Relaxed point defects in BaMgO2 (P3121)

Each is one defect in a periodic cell, named by the atoms that it adds and removes. Nearby atoms may have rearranged, and its site needn't be the most stable one. Unless it was free, the lattice is the bulk crystal's, which may come from another functional.

One Ba vacancy (Ba17Mg18O36, net moment 2 μB), relaxed in r2SCAN:
71
Lattice="-8.852 -5.1107 0 8.852 -5.1107 0 0 0 13.5059" pbc="T T T"
Ba 1.94 -6.908 0.028
Ba -4.035 -6.819 0.028
Ba -0.966 -1.724 0.02
O -4.95 -4.372 0.052
O 0.858 -4.431 0.239
O 6.739 -4.435 0.258
Mg -1.299 -8.004 1.091
Mg -4.219 -2.942 1.114
Mg 1.741 -2.87 1.12
O 0.374 -7.711 2.03
O 3.456 -2.981 2.013
O -2.494 -2.9 2
Ba -0.827 -5.111 2.251
Ba 5.006 -5.111 2.251
O -2.494 -7.321 2.502
O 3.456 -7.24 2.489
O 0.374 -2.51 2.472
Mg 1.741 -7.352 3.382
Mg -4.219 -7.28 3.388
Mg -1.299 -2.218 3.411
O 6.739 -5.787 4.244
O 0.858 -5.79 4.263
O -4.95 -5.849 4.45
Ba -0.966 -8.498 4.482
Ba -4.035 -3.402 4.474
Ba 1.94 -3.313 4.474
O -1.351 -3.627 4.798
O 4.601 -3.63 4.76
O 1.688 -8.618 4.885
Mg -6.37 -5.118 5.613
Mg -0.442 -5.129 5.626
Mg 5.47 -5.134 5.629
O -1.274 -6.665 6.464
O 4.636 -6.667 6.487
O 1.613 -1.523 6.466
Ba -3.954 -6.868 6.75
Ba 1.946 -6.853 6.78
Ba -1.047 -1.803 6.766
O 6.713 -4.46 7.029
O 0.785 -4.429 7.02
O -5.134 -4.453 7.069
Mg -1.25 -8.059 7.868
Mg -4.213 -2.956 7.895
Mg 1.693 -2.935 7.863
O 3.436 -2.938 8.725
O 0.477 -8.019 8.757
O -2.468 -2.935 8.76
Ba -6.849 -5.111 9.004
Ba -0.909 -5.111 9.004
Ba 4.995 -5.111 9.004
O -2.468 -7.286 9.248
O 3.436 -7.283 9.283
O 0.477 -2.203 9.251
Mg -4.213 -7.265 10.113
Mg 1.693 -7.286 10.145
Mg -1.25 -2.162 10.14
O -5.134 -5.769 10.939
O 0.785 -5.793 10.988
O 6.713 -5.761 10.979
Ba -1.047 -8.418 11.242
Ba 1.946 -3.368 11.228
Ba -3.954 -3.353 11.258
O 1.613 -8.698 11.542
O -1.274 -3.556 11.544
O 4.636 -3.554 11.521
Mg -6.37 -5.103 12.395
Mg -0.442 -5.092 12.382
Mg 5.47 -5.088 12.378
O 1.688 -1.603 13.123
O -1.351 -6.594 13.21
O 4.601 -6.591 13.248
